Relaxed structures from a DFT study of SiH2F2 adsorbed on Si-terminated MnP-type RhSi(011) (axes b < a < c)

They can include metastable forms and reference structures, such as a clean host or a free molecule. Learned potentials proposed many of the starting structures, and made any amorphous part.

A slab (F2H2Rh48Si49), relaxed in rev-vdW-DF2 with the first 48 atoms held:
101
Lattice="13.2151 0 0 -5.5688 11.9845 0 0 0 25" pbc="T T F"
Si 12.645 1.027 6
Si 5.431 1.414 6
Si 7.949 4.023 6
Si 0.735 4.41 6
Si 3.253 7.019 6
Si 9.255 7.406 6
Si -1.443 10.016 6
Si 4.559 10.403 6
Rh 10.353 0.718 6.726
Rh 1.421 2.201 6.726
Rh 5.657 3.714 6.726
Rh 9.94 5.197 6.726
Rh 0.961 6.71 6.726
Rh 5.244 8.194 6.726
Rh -3.735 9.707 6.726
Rh 0.548 11.19 6.726
Rh 3.475 0.243 6.992
Rh 7.711 1.756 6.992
Rh -1.221 3.239 6.992
Rh 3.015 4.752 6.992
Rh 7.298 6.235 6.992
Rh -1.681 7.748 6.992
Rh 2.602 9.231 6.992
Rh 6.838 10.744 6.992
Si 3.701 2.543 7.718
Si 9.702 2.93 7.718
Si -0.995 5.539 7.718
Si 5.006 5.926 7.718
Si 7.524 8.535 7.718
Si 0.31 8.922 7.718
Si 2.828 11.531 7.718
Si -4.386 11.918 7.718
Si 0.161 2.173 8.795
Si 6.162 2.559 8.795
Si 8.68 5.169 8.795
Si 1.466 5.556 8.795
Si 3.984 8.165 8.795
Si -3.23 8.552 8.795
Si -0.712 11.161 8.795
Si 5.289 11.548 8.795
Rh 6.848 0.35 9.521
Rh 11.084 1.863 9.521
Rh 2.152 3.346 9.521
Rh 6.388 4.859 9.521
Rh -2.544 6.343 9.521
Rh 1.692 7.856 9.521
Rh 5.975 9.339 9.521
Rh -3.004 10.852 9.521
Rh 4.222 1.397 9.727
Rh 8.441 2.919 9.731
Rh -0.473 4.394 9.728
Rh 3.747 5.917 9.735
Rh 8.048 7.401 9.749
Rh -0.952 8.914 9.726
Rh 3.345 10.384 9.73
Rh 7.573 11.904 9.732
Si 9.124 0.706 10.482
Si 1.933 1.083 10.475
Si 4.429 3.704 10.486
Si 10.447 4.077 10.47
Si -0.266 6.705 10.48
Si 5.748 7.08 10.484
Si 8.277 9.684 10.533
Si 1.051 10.074 10.481
Si 9.437 6.446 11.627
Si 4.737 9.46 11.647
Si 5.613 0.477 11.662
Si 11.705 0.772 11.657
Si 0.927 3.471 11.662
Si 7.005 3.803 11.661
Si 2.312 6.795 11.662
Si -2.423 9.804 11.676
Rh -1.384 3.165 12.243
Rh 3.315 0.186 12.257
Rh 7.715 1.588 12.264
Rh 3.016 4.585 12.271
Rh 7.136 6.183 12.261
Rh -1.69 7.581 12.254
Rh 2.436 9.168 12.265
Rh 6.87 10.542 12.272
Rh 0.702 1.185 12.48
Rh 5.019 2.654 12.509
Rh 9.233 4.171 12.491
Rh 0.319 5.644 12.505
Rh 4.532 7.165 12.508
Rh -0.172 10.164 12.493
Rh 4.145 11.625 12.505
Rh 8.855 8.583 12.767
Si 9.943 1.952 13.037
Si -1.979 5.335 13.02
Si 0.54 7.955 13.038
Si 1.832 11.341 13.041
Si 2.712 2.348 13.051
Si 5.246 4.957 13.058
Si 6.478 8.358 13.08
Si -4.16 11.03 13.171
H 9.098 7.626 14.185
H -3.851 10.829 14.825
Si -3.898 9.15 14.932
F -2.464 8.999 15.621
F 8.237 9.099 16.112

A slab (F2H2Rh48Si49), relaxed in rev-vdW-DF2 with the first 48 atoms held:
101
Lattice="13.2151 0 0 -5.5688 11.9845 0 0 0 25" pbc="T T F"
Si 12.645 1.027 6
Si 5.431 1.414 6
Si 7.949 4.023 6
Si 0.735 4.41 6
Si 3.253 7.019 6
Si 9.255 7.406 6
Si -1.443 10.016 6
Si 4.559 10.403 6
Rh 10.353 0.718 6.726
Rh 1.421 2.201 6.726
Rh 5.657 3.714 6.726
Rh 9.94 5.197 6.726
Rh 0.961 6.71 6.726
Rh 5.244 8.194 6.726
Rh -3.735 9.707 6.726
Rh 0.548 11.19 6.726
Rh 3.475 0.243 6.992
Rh 7.711 1.756 6.992
Rh -1.221 3.239 6.992
Rh 3.015 4.752 6.992
Rh 7.298 6.235 6.992
Rh -1.681 7.748 6.992
Rh 2.602 9.231 6.992
Rh 6.838 10.744 6.992
Si 3.701 2.543 7.718
Si 9.702 2.93 7.718
Si -0.995 5.539 7.718
Si 5.006 5.926 7.718
Si 7.524 8.535 7.718
Si 0.31 8.922 7.718
Si 2.828 11.531 7.718
Si -4.386 11.918 7.718
Si 0.161 2.173 8.795
Si 6.162 2.559 8.795
Si 8.68 5.169 8.795
Si 1.466 5.556 8.795
Si 3.984 8.165 8.795
Si -3.23 8.552 8.795
Si -0.712 11.161 8.795
Si 5.289 11.548 8.795
Rh 6.848 0.35 9.521
Rh 11.084 1.863 9.521
Rh 2.152 3.346 9.521
Rh 6.388 4.859 9.521
Rh -2.544 6.343 9.521
Rh 1.692 7.856 9.521
Rh 5.975 9.339 9.521
Rh -3.004 10.852 9.521
Rh 4.224 1.395 9.729
Rh 8.444 2.921 9.726
Rh -0.473 4.394 9.736
Rh 3.747 5.912 9.73
Rh 8.046 7.387 9.732
Rh -0.941 8.918 9.748
Rh 3.344 10.385 9.731
Rh 7.571 11.909 9.727
Si 9.125 0.711 10.468
Si 1.933 1.086 10.483
Si 4.433 3.702 10.481
Si 10.449 4.08 10.487
Si -0.261 6.699 10.488
Si 5.751 7.073 10.483
Si 8.25 9.695 10.469
Si 1.032 10.088 10.53
Si 2.321 6.785 11.649
Si -2.381 9.779 11.625
Si 5.638 0.44 11.673
Si 11.718 0.808 11.663
Si 0.929 3.465 11.664
Si 7.022 3.793 11.662
Si 9.453 6.455 11.661
Si 4.728 9.44 11.656
Rh 7.725 1.577 12.248
Rh 6.839 10.566 12.242
Rh 3.329 0.162 12.268
Rh -1.372 3.171 12.275
Rh 3.027 4.577 12.266
Rh 7.146 6.168 12.266
Rh -1.664 7.579 12.263
Rh 2.409 9.177 12.263
Rh 0.727 1.17 12.507
Rh 5.028 2.63 12.493
Rh 9.246 4.171 12.509
Rh 0.327 5.636 12.513
Rh 4.537 7.16 12.505
Rh 8.849 8.633 12.488
Rh 4.162 11.621 12.475
Rh -0.203 10.153 12.813
Si 9.94 1.949 13.043
Si 2.727 2.347 13.041
Si 5.254 4.943 13.041
Si 6.538 8.342 13.036
Si -4.157 10.938 13.017
Si -1.976 5.349 13.066
Si 0.591 7.906 13.086
Si 1.919 11.352 13.118
H -1.273 9.896 14.08
Si -0.063 10.773 15.043
F 1.546 11.476 15.062
H -0.812 11.888 15.665
F 0.172 9.653 16.169

A slab (F2H2Rh48Si49), relaxed in rev-vdW-DF2 with the first 48 atoms held:
101
Lattice="13.2151 0 0 -5.5688 11.9845 0 0 0 25" pbc="T T F"
Si 12.645 1.027 6
Si 5.431 1.414 6
Si 7.949 4.023 6
Si 0.735 4.41 6
Si 3.253 7.019 6
Si 9.255 7.406 6
Si -1.443 10.016 6
Si 4.559 10.403 6
Rh 10.353 0.718 6.726
Rh 1.421 2.201 6.726
Rh 5.657 3.714 6.726
Rh 9.94 5.197 6.726
Rh 0.961 6.71 6.726
Rh 5.244 8.194 6.726
Rh -3.735 9.707 6.726
Rh 0.548 11.19 6.726
Rh 3.475 0.243 6.992
Rh 7.711 1.756 6.992
Rh -1.221 3.239 6.992
Rh 3.015 4.752 6.992
Rh 7.298 6.235 6.992
Rh -1.681 7.748 6.992
Rh 2.602 9.231 6.992
Rh 6.838 10.744 6.992
Si 3.701 2.543 7.718
Si 9.702 2.93 7.718
Si -0.995 5.539 7.718
Si 5.006 5.926 7.718
Si 7.524 8.535 7.718
Si 0.31 8.922 7.718
Si 2.828 11.531 7.718
Si -4.386 11.918 7.718
Si 0.161 2.173 8.795
Si 6.162 2.559 8.795
Si 8.68 5.169 8.795
Si 1.466 5.556 8.795
Si 3.984 8.165 8.795
Si -3.23 8.552 8.795
Si -0.712 11.161 8.795
Si 5.289 11.548 8.795
Rh 6.848 0.35 9.521
Rh 11.084 1.863 9.521
Rh 2.152 3.346 9.521
Rh 6.388 4.859 9.521
Rh -2.544 6.343 9.521
Rh 1.692 7.856 9.521
Rh 5.975 9.339 9.521
Rh -3.004 10.852 9.521
Rh 4.221 1.395 9.728
Rh 8.443 2.918 9.734
Rh -0.472 4.396 9.737
Rh 3.747 5.911 9.73
Rh 8.048 7.389 9.734
Rh -0.944 8.915 9.745
Rh 3.343 10.386 9.732
Rh 7.569 11.908 9.729
Si 9.128 0.707 10.479
Si 1.93 1.087 10.48
Si 4.432 3.703 10.48
Si 10.45 4.082 10.486
Si -0.267 6.7 10.495
Si 5.752 7.074 10.483
Si 8.253 9.696 10.474
Si 1.027 10.092 10.529
Si 5.626 0.442 11.645
Si 2.323 6.779 11.644
Si -2.36 9.788 11.64
Si 11.715 0.802 11.662
Si 0.928 3.468 11.663
Si 7.023 3.795 11.664
Si 9.459 6.459 11.66
Si 4.734 9.445 11.653
Rh 3.331 0.163 12.27
Rh 7.713 1.571 12.268
Rh -1.371 3.172 12.272
Rh 3.028 4.577 12.268
Rh 7.149 6.169 12.265
Rh -1.665 7.583 12.284
Rh 2.414 9.169 12.251
Rh 6.841 10.565 12.251
Rh 0.726 1.168 12.504
Rh 5.029 2.635 12.489
Rh 9.247 4.17 12.508
Rh 0.327 5.64 12.521
Rh 4.54 7.16 12.505
Rh 8.855 8.638 12.491
Rh 4.154 11.624 12.494
Rh -0.213 10.165 12.823
Si 9.944 1.953 13.037
Si 2.723 2.347 13.037
Si 5.255 4.946 13.043
Si 6.541 8.341 13.038
Si -4.155 10.94 13.026
Si -1.975 5.348 13.072
Si 0.596 7.911 13.082
Si 1.879 11.333 13.06
H -0.975 9.561 14.164
Si -0.706 11.188 14.947
H 5.203 0.657 14.968
F -2.201 11.086 15.566
F 0.241 10.549 16.091

A slab (F2H2Rh48Si49), relaxed in rev-vdW-DF2 with the first 48 atoms held:
101
Lattice="13.2151 0 0 -5.5688 11.9845 0 0 0 25" pbc="T T F"
Si 12.645 1.027 6
Si 5.431 1.414 6
Si 7.949 4.023 6
Si 0.735 4.41 6
Si 3.253 7.019 6
Si 9.255 7.406 6
Si -1.443 10.016 6
Si 4.559 10.403 6
Rh 10.353 0.718 6.726
Rh 1.421 2.201 6.726
Rh 5.657 3.714 6.726
Rh 9.94 5.197 6.726
Rh 0.961 6.71 6.726
Rh 5.244 8.194 6.726
Rh -3.735 9.707 6.726
Rh 0.548 11.19 6.726
Rh 3.475 0.243 6.992
Rh 7.711 1.756 6.992
Rh -1.221 3.239 6.992
Rh 3.015 4.752 6.992
Rh 7.298 6.235 6.992
Rh -1.681 7.748 6.992
Rh 2.602 9.231 6.992
Rh 6.838 10.744 6.992
Si 3.701 2.543 7.718
Si 9.702 2.93 7.718
Si -0.995 5.539 7.718
Si 5.006 5.926 7.718
Si 7.524 8.535 7.718
Si 0.31 8.922 7.718
Si 2.828 11.531 7.718
Si -4.386 11.918 7.718
Si 0.161 2.173 8.795
Si 6.162 2.559 8.795
Si 8.68 5.169 8.795
Si 1.466 5.556 8.795
Si 3.984 8.165 8.795
Si -3.23 8.552 8.795
Si -0.712 11.161 8.795
Si 5.289 11.548 8.795
Rh 6.848 0.35 9.521
Rh 11.084 1.863 9.521
Rh 2.152 3.346 9.521
Rh 6.388 4.859 9.521
Rh -2.544 6.343 9.521
Rh 1.692 7.856 9.521
Rh 5.975 9.339 9.521
Rh -3.004 10.852 9.521
Rh 4.223 1.397 9.729
Rh 8.441 2.919 9.731
Rh -0.477 4.388 9.726
Rh 3.746 5.917 9.73
Rh 8.043 7.388 9.729
Rh -0.948 8.907 9.734
Rh 3.35 10.385 9.731
Rh 7.569 11.909 9.732
Si 9.126 0.71 10.487
Si 1.928 1.086 10.479
Si 4.432 3.706 10.483
Si 10.445 4.083 10.477
Si -0.256 6.681 10.521
Si 5.752 7.078 10.484
Si 8.253 9.696 10.485
Si 1.056 10.074 10.48
Si 0.923 3.487 11.648
Si 5.625 0.484 11.661
Si 11.71 0.809 11.663
Si 7.015 3.806 11.663
Si 9.442 6.475 11.656
Si 2.314 6.802 11.661
Si 4.749 9.469 11.664
Si -2.376 9.789 11.661
Rh 3.32 0.183 12.257
Rh 7.72 1.597 12.272
Rh -1.374 3.184 12.255
Rh 3.024 4.591 12.266
Rh 7.144 6.177 12.267
Rh -1.667 7.582 12.28
Rh 2.447 9.176 12.268
Rh 6.846 10.584 12.267
Rh 0.72 1.188 12.501
Rh 5.024 2.655 12.509
Rh 9.24 4.176 12.5
Rh 4.542 7.174 12.503
Rh 8.845 8.646 12.511
Rh -0.154 10.181 12.501
Rh 4.152 11.646 12.511
Rh 0.338 5.654 12.621
Si 2.721 2.355 13.029
Si 5.251 4.963 13.047
Si -1.999 5.359 13.04
Si 0.546 7.99 13.046
Si 6.54 8.352 13.044
Si -4.143 10.956 13.04
Si 1.847 11.352 13.043
Si 9.948 1.969 13.053
H 0.85 4.914 14.378
Si 0.58 5.355 15.802
F 1.073 6.864 15.999
F -0.99 5.308 16.103
H 1.276 4.501 16.791

A slab (F2H2Rh48Si49), relaxed in rev-vdW-DF2 with the first 48 atoms held:
101
Lattice="13.2151 0 0 -5.5688 11.9845 0 0 0 25" pbc="T T F"
Si 12.645 1.027 6
Si 5.431 1.414 6
Si 7.949 4.023 6
Si 0.735 4.41 6
Si 3.253 7.019 6
Si 9.255 7.406 6
Si -1.443 10.016 6
Si 4.559 10.403 6
Rh 10.353 0.718 6.726
Rh 1.421 2.201 6.726
Rh 5.657 3.714 6.726
Rh 9.94 5.197 6.726
Rh 0.961 6.71 6.726
Rh 5.244 8.194 6.726
Rh -3.735 9.707 6.726
Rh 0.548 11.19 6.726
Rh 3.475 0.243 6.992
Rh 7.711 1.756 6.992
Rh -1.221 3.239 6.992
Rh 3.015 4.752 6.992
Rh 7.298 6.235 6.992
Rh -1.681 7.748 6.992
Rh 2.602 9.231 6.992
Rh 6.838 10.744 6.992
Si 3.701 2.543 7.718
Si 9.702 2.93 7.718
Si -0.995 5.539 7.718
Si 5.006 5.926 7.718
Si 7.524 8.535 7.718
Si 0.31 8.922 7.718
Si 2.828 11.531 7.718
Si -4.386 11.918 7.718
Si 0.161 2.173 8.795
Si 6.162 2.559 8.795
Si 8.68 5.169 8.795
Si 1.466 5.556 8.795
Si 3.984 8.165 8.795
Si -3.23 8.552 8.795
Si -0.712 11.161 8.795
Si 5.289 11.548 8.795
Rh 6.848 0.35 9.521
Rh 11.084 1.863 9.521
Rh 2.152 3.346 9.521
Rh 6.388 4.859 9.521
Rh -2.544 6.343 9.521
Rh 1.692 7.856 9.521
Rh 5.975 9.339 9.521
Rh -3.004 10.852 9.521
Rh 4.222 1.396 9.735
Rh 8.443 2.925 9.735
Rh -0.475 4.393 9.734
Rh 3.752 5.918 9.737
Rh -0.951 8.905 9.728
Rh 3.344 10.382 9.731
Rh 7.572 11.911 9.732
Rh 8.051 7.408 9.788
Si 9.123 0.709 10.483
Si 1.931 1.089 10.481
Si 4.439 3.709 10.485
Si 10.451 4.069 10.481
Si -0.261 6.7 10.485
Si 5.759 7.059 10.514
Si 8.261 9.709 10.477
Si 1.051 10.074 10.485
Si 9.451 6.434 11.616
Si 4.721 9.458 11.626
Si 5.623 0.475 11.665
Si 11.71 0.788 11.656
Si 0.924 3.472 11.666
Si 7.014 3.833 11.67
Si 2.32 6.795 11.66
Si -2.388 9.78 11.652
Rh 6.869 10.543 12.243
Rh 3.315 0.163 12.268
Rh 7.721 1.596 12.268
Rh -1.376 3.161 12.266
Rh 3.024 4.587 12.267
Rh -1.698 7.581 12.272
Rh 2.442 9.164 12.274
Rh 7.179 6.171 12.43
Rh 0.72 1.171 12.5
Rh 5.021 2.649 12.501
Rh 9.248 4.171 12.51
Rh 0.319 5.645 12.512
Rh 4.547 7.159 12.531
Rh -0.157 10.164 12.499
Rh 4.152 11.625 12.502
Rh 8.856 8.542 12.742
Si 9.949 1.947 13.045
Si 2.722 2.348 13.033
Si -1.971 5.33 13.048
Si 0.543 7.948 13.039
Si -4.148 10.948 13.033
Si 1.844 11.345 13.043
Si 5.249 4.939 13.099
Si 6.45 8.4 13.082
H 8.234 7.079 13.581
Si -3.391 8.337 14.887
F -2.127 9.293 15.219
F -2.913 6.849 15.35
H 8.824 8.698 15.937
